Relaxed structures: BaAu2SiSe4

Films of BaAu2SiSe4 with (001) faces were cut to different thicknesses. Each has the bulk's composition, and bare surfaces. Indices refer to the conventional cell of the ordered crystal (I222). The in-plane lattice was held at the bulk's, and all atoms relaxed.

The (001) surface of BaAu2SiSe4 (I222), 4.1 Å film, relaxed in HSE06:
8
Lattice="6.6047 0 0 0 8.1679 0 0 0 15.8785" pbc="T T F"
Au 3.302 0 6.463
Se 5.304 1.416 6.632
Se 1.301 6.752 6.632
Si 0 0 7.939
Ba 3.302 4.084 7.939
Se 1.301 1.416 9.246
Se 5.304 6.752 9.246
Au 3.302 0 9.415

The (001) surface of BaAu2SiSe4 (I222), 4.1 Å film, relaxed in PBEsol:
8
Lattice="6.5864 0 0 0 7.7575 0 0 0 15.8785" pbc="T T F"
Au 3.293 0 6.506
Se 5.288 1.4 6.609
Se 1.299 6.357 6.609
Si 0 0 7.939
Ba 3.293 3.879 7.939
Se 1.299 1.4 9.269
Se 5.288 6.357 9.269
Au 3.293 0 9.372

The (001) surface of BaAu2SiSe4 (I222), 4.1 Å film, relaxed in r2SCAN:
8
Lattice="6.6102 0 0 0 8.0945 0 0 0 15.8785" pbc="T T F"
Au 3.305 0 6.483
Se 5.309 1.414 6.627
Se 1.301 6.68 6.627
Si 0 0 7.939
Ba 3.305 4.047 7.939
Se 1.301 1.414 9.251
Se 5.309 6.68 9.251
Au 3.305 0 9.396

The (001) surface of BaAu2SiSe4 (I222), 8.2 Å film, relaxed in HSE06:
16
Lattice="6.6047 0 0 0 8.1679 0 0 0 20.0019" pbc="T T F"
Au 3.302 0 6.318
Se 5.297 1.412 6.455
Se 1.307 6.756 6.455
Si 0 0 7.687
Ba 3.302 4.084 8.206
Se 1.257 1.354 9.108
Se 5.348 6.814 9.108
Au 3.302 0 9.277
Au 0 4.084 10.725
Se 4.559 2.73 10.894
Se 2.046 5.438 10.894
Ba 0 0 11.796
Si 3.302 4.084 12.315
Se 1.995 2.672 13.547
Se 4.61 5.496 13.547
Au 0 4.084 13.684

The (001) surface of BaAu2SiSe4 (I222), 8.2 Å film, relaxed in PBEsol:
16
Lattice="6.5864 0 0 0 7.7575 0 0 0 20.0019" pbc="T T F"
Au 3.293 0 6.469
Se 5.275 1.405 6.508
Se 1.311 6.353 6.508
Si 0 0 7.76
Ba 3.293 3.879 8.152
Se 1.253 1.363 9.178
Se 5.333 6.394 9.178
Au 3.293 0 9.353
Au 0 3.879 10.648
Se 4.546 2.515 10.824
Se 2.04 5.242 10.824
Ba 0 0 11.85
Si 3.293 3.879 12.242
Se 1.982 2.474 13.494
Au 0 3.879 13.532
Se 4.604 5.284 13.494

The (001) surface of BaAu2SiSe4 (I222), 8.2 Å film, relaxed in r2SCAN:
16
Lattice="6.6102 0 0 0 8.0945 0 0 0 20.0019" pbc="T T F"
Au 3.305 0 6.384
Se 5.302 1.413 6.483
Se 1.308 6.682 6.483
Si 0 0 7.722
Ba 3.305 4.047 8.166
Se 1.262 1.362 9.135
Se 5.348 6.732 9.135
Au 3.305 0 9.309
Au 0 4.047 10.693
Se 4.567 2.685 10.867
Se 2.043 5.409 10.867
Ba 0 0 11.836
Si 3.305 4.047 12.28
Se 1.997 2.634 13.519
Se 4.613 5.46 13.519
Au 0 4.047 13.618

The (001) surface of BaAu2SiSe4 (I222), 12.4 Å film, relaxed in HSE06:
24
Lattice="6.6047 0 0 0 8.1679 0 0 0 24.1252" pbc="T T F"
Au 3.302 0 6.378
Se 5.306 1.401 6.509
Se 1.299 6.767 6.509
Si 0 0 7.778
Ba 3.302 4.084 8.062
Se 1.259 1.354 9.186
Se 5.346 6.814 9.186
Au 3.302 0 9.332
Au 0 4.084 10.582
Se 4.576 2.714 10.735
Se 2.029 5.453 10.735
Ba 0 0 12.063
Si 3.302 4.084 12.063
Se 2.029 2.714 13.39
Se 4.576 5.453 13.39
Au 0 4.084 13.543
Au 3.302 0 14.793
Se 5.346 1.354 14.94
Se 1.259 6.814 14.94
Ba 3.302 4.084 16.063
Si 0 0 16.348
Se 1.299 1.401 17.616
Se 5.306 6.767 17.616
Au 3.302 0 17.747

The (001) surface of BaAu2SiSe4 (I222), 12.4 Å film, relaxed in PBEsol:
24
Lattice="6.5864 0 0 0 7.7575 0 0 0 24.1252" pbc="T T F"
Au 3.293 0 6.509
Se 5.283 1.395 6.55
Se 1.304 6.363 6.55
Si 0 0 7.829
Ba 3.293 3.879 8.079
Se 1.255 1.364 9.238
Se 5.331 6.393 9.238
Au 3.293 0 9.386
Au 0 3.879 10.619
Se 4.565 2.495 10.733
Se 2.022 5.263 10.733
Ba 0 0 12.063
Si 3.293 3.879 12.063
Se 2.022 2.495 13.393
Se 4.565 5.263 13.393
Au 0 3.879 13.507
Au 3.293 0 14.739
Se 5.331 1.364 14.887
Se 1.255 6.393 14.887
Ba 3.293 3.879 16.047
Si 0 0 16.296
Au 3.293 0 17.616
Se 1.304 1.395 17.575
Se 5.283 6.363 17.575

The (001) surface of BaAu2SiSe4 (I222), 12.4 Å film, relaxed in r2SCAN:
24
Lattice="6.6102 0 0 0 8.0945 0 0 0 24.1252" pbc="T T F"
Au 3.305 0 6.428
Se 5.31 1.403 6.524
Se 1.301 6.691 6.524
Si 0 0 7.794
Ba 3.305 4.047 8.047
Se 1.264 1.362 9.194
Se 5.346 6.732 9.194
Au 3.305 0 9.349
Au 0 4.047 10.597
Se 4.582 2.67 10.737
Se 2.028 5.424 10.737
Ba 0 0 12.063
Si 3.305 4.047 12.063
Se 2.028 2.67 13.388
Se 4.582 5.424 13.388
Au 0 4.047 13.528
Au 3.305 0 14.776
Se 5.346 1.362 14.931
Se 1.264 6.732 14.931
Ba 3.305 4.047 16.079
Si 0 0 16.332
Se 1.301 1.403 17.602
Se 5.31 6.691 17.602
Au 3.305 0 17.698
